Relaxed point defects in TaS2Br2 (C2/m)

Each is one defect in a periodic cell, named by the atoms that it adds and removes. Nearby atoms may have rearranged, and its site needn't be the most stable one. Unless it was free, the lattice is the bulk crystal's, which may come from another functional.

One interstitial H atom (Br20HS20Ta10, charge +1), relaxed in r2SCAN+rVV10:
51
Lattice="-8.9318 0 6.4892 0 11.3281 0 -7.4795 5.664 -6.5041" pbc="T T T"
Br -9.53 7.961 -5.002
Br -6.294 9.03 -4.997
Br -6.273 13.663 -5
S -7.386 5.565 -4.488
S -3.429 5.644 -2.069
S -10.02 5.66 -2.063
S -13.302 11.329 -2.07
S -6.75 11.322 -2.059
Br -4.481 2.3 -1.56
Br -7.761 7.976 -1.563
Br -11.057 9.005 -1.559
Br -4.487 8.999 -1.56
Br -11.067 13.653 -1.554
Br -7.773 14.66 -1.556
Br -14.326 7.927 -1.52
Br -14.336 14.766 -1.484
S -5.1 5.638 -0.93
S -11.656 5.667 -0.884
S -14.95 11.33 -0.903
S -8.394 11.32 -0.887
S -1.83 11.319 -0.901
Ta -9.819 4.248 -0.024
Ta -3.277 4.23 -0.027
Ta -9.813 7.081 -0.029
Ta -3.296 7.064 -0.03
Ta -13.108 9.914 -0.031
Ta -6.556 9.906 -0.023
Ta -13.105 12.74 -0.028
Ta -6.556 12.738 -0.023
S -7.986 5.663 0.846
S -1.438 5.663 0.816
S -4.721 11.324 0.845
H -14.089 4.714 0.872
S -11.283 11.329 0.853
S -14.467 5.987 1.268
Br -8.617 2.325 1.516
Br -5.332 3.346 1.503
Br -11.875 8.014 1.513
Br -5.339 7.964 1.5
Br -8.61 9.002 1.515
Br -2.081 9.012 1.502
Br -11.906 14.669 1.521
S -9.634 5.667 2.012
S -3.071 5.653 2.003
S -12.941 11.327 2.009
S -6.365 11.323 2.015
S -9.111 11.316 4.439
Br -10.128 3.286 4.94
Br -10.157 8.019 4.912
Ta -8.984 9.856 6.436
Ta -8.922 1.402 6.472

One interstitial H atom (Br20HS20Ta10, charge -1), loosely relaxed in r2SCAN+rVV10:
51
Lattice="-8.9318 0 6.4892 0 11.3281 0 -7.4795 5.664 -6.5041" pbc="T T T"
Ta -7.48 7.046 -6.489
Ta -7.477 15.558 -6.488
Br -6.322 8.884 -4.92
Br -6.313 13.727 -4.917
S -7.33 5.64 -4.452
S -6.63 11.299 -2.175
S -10.091 5.637 -2.018
S -3.443 5.636 -2.043
S -13.25 11.299 -1.909
Br -4.461 2.338 -1.577
Br -7.781 7.936 -1.581
Br -4.465 8.93 -1.581
Br -7.783 14.663 -1.585
Br -14.331 7.97 -1.465
Br -11.084 8.904 -1.513
Br -11.08 13.696 -1.509
Br -14.331 14.628 -1.467
S -8.338 11.3 -1.05
S -5.103 5.634 -0.898
S -1.826 11.299 -0.913
S -11.693 5.637 -0.789
S -14.936 11.3 -0.784
H -10.307 11.3 -0.307
Ta -6.536 9.89 -0.11
Ta -6.538 12.713 -0.111
Ta -9.834 4.224 0.01
Ta -3.275 4.227 -0.005
Ta -3.276 7.048 -0.008
Ta -9.837 7.054 0.01
Ta -13.108 9.93 0.167
Ta -13.108 12.67 0.165
S -7.963 5.641 0.812
S -11.105 11.301 0.785
S -4.699 11.303 0.751
S -14.591 5.641 0.906
S -1.452 5.641 0.912
Br -2.108 2.278 1.517
Br -5.357 3.308 1.483
Br -5.353 7.972 1.484
Br -8.588 9.015 1.458
Br -2.109 9.002 1.514
Br -8.587 13.593 1.459
Br -11.847 3.333 1.612
Br -11.845 7.948 1.619
S -6.338 11.304 1.928
S -9.559 5.64 2.047
S -3.127 5.639 2.042
S -13.298 11.303 2.161
S -9.082 11.299 4.451
Br -10.12 3.335 4.983
Br -10.116 7.935 4.986

One interstitial H atom (Br20HS20Ta10, atomic moments summing to 0.7 μB), loosely relaxed in r2SCAN+rVV10:
51
Lattice="-8.9318 0 6.4892 0 11.3281 0 -7.4795 5.664 -6.5041" pbc="T T T"
Ta -7.495 7.044 -6.483
Ta -7.493 15.562 -6.481
Br -9.573 7.947 -4.979
Br -6.306 8.89 -4.913
Br -6.304 13.72 -4.91
S -7.327 5.641 -4.444
S -6.638 11.3 -2.138
S -10.062 5.635 -2.023
S -3.439 5.635 -2.04
S -13.232 11.298 -1.876
Br -4.458 2.325 -1.562
Br -7.771 7.94 -1.564
Br -4.461 8.945 -1.565
Br -7.774 14.656 -1.568
Br -14.32 7.975 -1.458
Br -11.093 8.893 -1.527
Br -11.09 13.705 -1.525
Br -14.321 14.628 -1.461
S -8.322 11.298 -1.012
S -5.098 5.635 -0.891
S -1.83 11.302 -0.917
S -11.67 5.637 -0.804
S -14.928 11.304 -0.768
H -10.425 11.297 -0.459
Ta -6.525 9.889 -0.076
Ta -6.527 12.714 -0.078
Ta -9.811 4.224 0.005
Ta -3.269 4.225 -0.002
Ta -9.812 7.05 0.005
Ta -3.27 7.05 -0.004
Ta -13.109 9.842 0.152
Ta -13.108 12.762 0.15
S -11.138 11.3 0.676
S -7.958 5.637 0.843
S -4.692 11.304 0.792
S -14.596 5.64 0.902
S -1.442 5.64 0.9
Br -8.601 2.263 1.478
Br -5.35 3.314 1.5
Br -5.346 7.966 1.499
Br -8.602 9.014 1.479
Br -2.096 8.999 1.522
Br -11.872 7.948 1.592
Br -11.876 14.661 1.589
S -9.58 5.637 2.046
S -3.107 5.64 2.042
S -6.337 11.304 1.962
S -13.336 11.305 2.079
S -9.078 11.302 4.456
Br -10.112 3.33 4.975
Br -10.109 7.941 4.976
